Relaxed structures: Pb(001) on LiNbO3(11−20) (lithium niobate structure)

The metal film is strained to fit the substrate, and the learned potential PET-MAD placed it. DFT then relaxed the substrate's upper half and the film's two nearest planes, with the rest of the film rigid.

The substrate's slab alone (16 Li, 16 Nb and 48 O atoms), relaxed in r2SCAN+rVV10:
80
Lattice="-7.495 0 0 -1.0302 -10.9092 0 0 0 31.1883" pbc="T T F"
O -5.663 -9.493 5.5
O -5.148 -4.038 5.5
O -2.151 -5.815 5.59
O -1.636 -0.36 5.59
O -7.847 -7.827 5.725
O -7.332 -2.372 5.725
Li -4.532 -10.804 6.216
Li -8.387 -10.443 6.167
Li -4.017 -5.349 6.216
Li -7.872 -4.988 6.167
Nb -6.047 -8.039 6.416
Nb -5.532 -2.584 6.416
O -4.104 -7.449 6.51
Nb -2.118 -7.36 6.498
O -3.589 -1.994 6.51
Nb -1.603 -1.905 6.498
O -6.34 -5.956 7.259
O -5.825 -0.501 7.259
O -1.911 -9.328 7.388
O -1.396 -3.874 7.388
O -6.449 -8.677 8.112
O -1.617 -6.659 8.132
O -5.934 -3.222 8.112
O -1.102 -1.205 8.132
O -4.396 -10.332 8.302
O -3.88 -4.878 8.302
Nb -6.409 -10.655 8.887
Nb -2.607 -10.237 8.903
Nb -5.894 -5.2 8.887
Nb -2.092 -4.782 8.903
Li -8.176 -8.136 9.07
Li -7.661 -2.682 9.07
Li -4.627 -8.245 9.195
Li -4.112 -2.791 9.195
O -8.117 -10.308 9.646
O -7.602 -4.854 9.646
O -2.762 -8.636 9.889
O -2.247 -3.182 9.889
O -5.348 -6.616 9.973
O -4.833 -1.161 9.973
O -5.629 -9.364 10.588
O -2.542 -5.906 10.607
O -5.114 -3.909 10.588
O -2.028 -0.452 10.607
O -7.833 -7.563 10.934
O -7.318 -2.108 10.934
Li -4.381 -5.53 11.333
Li -3.866 -0.075 11.333
Li -8.396 -10.852 11.469
Li -7.881 -5.397 11.469
Nb -2.34 -7.497 11.612
Nb -1.825 -2.042 11.612
Nb -6.125 -7.933 11.676
Nb -5.61 -2.478 11.676
O -4.129 -7.608 12.232
O -3.614 -2.153 12.232
O -1.87 -9.375 12.389
O -6.161 -5.942 12.44
O -1.355 -3.921 12.389
O -5.646 -0.487 12.44
O -1.671 -6.573 13.12
O -1.156 -1.119 13.12
O -6.595 -8.671 13.311
O -6.08 -3.216 13.311
O -4.342 -10.14 14.044
Nb -2.364 -10.064 14.03
O -3.827 -4.686 14.044
Nb -1.849 -4.609 14.03
Nb -6.292 -10.746 14.135
Nb -5.777 -5.292 14.135
Li -4.236 -8.049 14.345
Li -3.721 -2.595 14.345
Li -8.124 -7.625 14.377
Li -7.609 -2.171 14.377
O -8.113 -10.611 14.804
O -7.598 -5.157 14.804
O -2.354 -8.518 14.941
O -1.839 -3.063 14.941
O -5.357 -6.733 15.057
O -4.842 -1.278 15.057

The strained film alone (28 Pb atoms), relaxed in r2SCAN+rVV10:
28
Lattice="-7.495 0 0 -1.0302 -10.9092 0 0 0 31.1883" pbc="T T F"
Pb -4.96 -9.438 16.988
Pb -8.025 -7.88 16.988
Pb -3.595 -6.321 16.988
Pb -6.66 -4.763 16.988
Pb -2.23 -3.204 16.988
Pb -5.294 -1.646 16.988
Pb -0.864 -0.087 16.988
Pb -7.175 -10.216 19.373
Pb -2.745 -8.658 19.373
Pb -5.81 -7.099 19.373
Pb -1.38 -5.541 19.373
Pb -4.445 -3.983 19.373
Pb -7.51 -2.424 19.373
Pb -3.08 -0.866 19.373
Pb -4.958 -9.434 22.215
Pb -8.023 -7.875 22.215
Pb -3.593 -6.317 22.215
Pb -6.658 -4.758 22.215
Pb -2.228 -3.2 22.215
Pb -5.293 -1.641 22.215
Pb -0.863 -0.083 22.215
Pb -7.173 -10.213 24.692
Pb -2.743 -8.654 24.692
Pb -5.808 -7.096 24.692
Pb -1.378 -5.538 24.692
Pb -4.443 -3.979 24.692
Pb -7.508 -2.421 24.692
Pb -3.078 -0.862 24.692
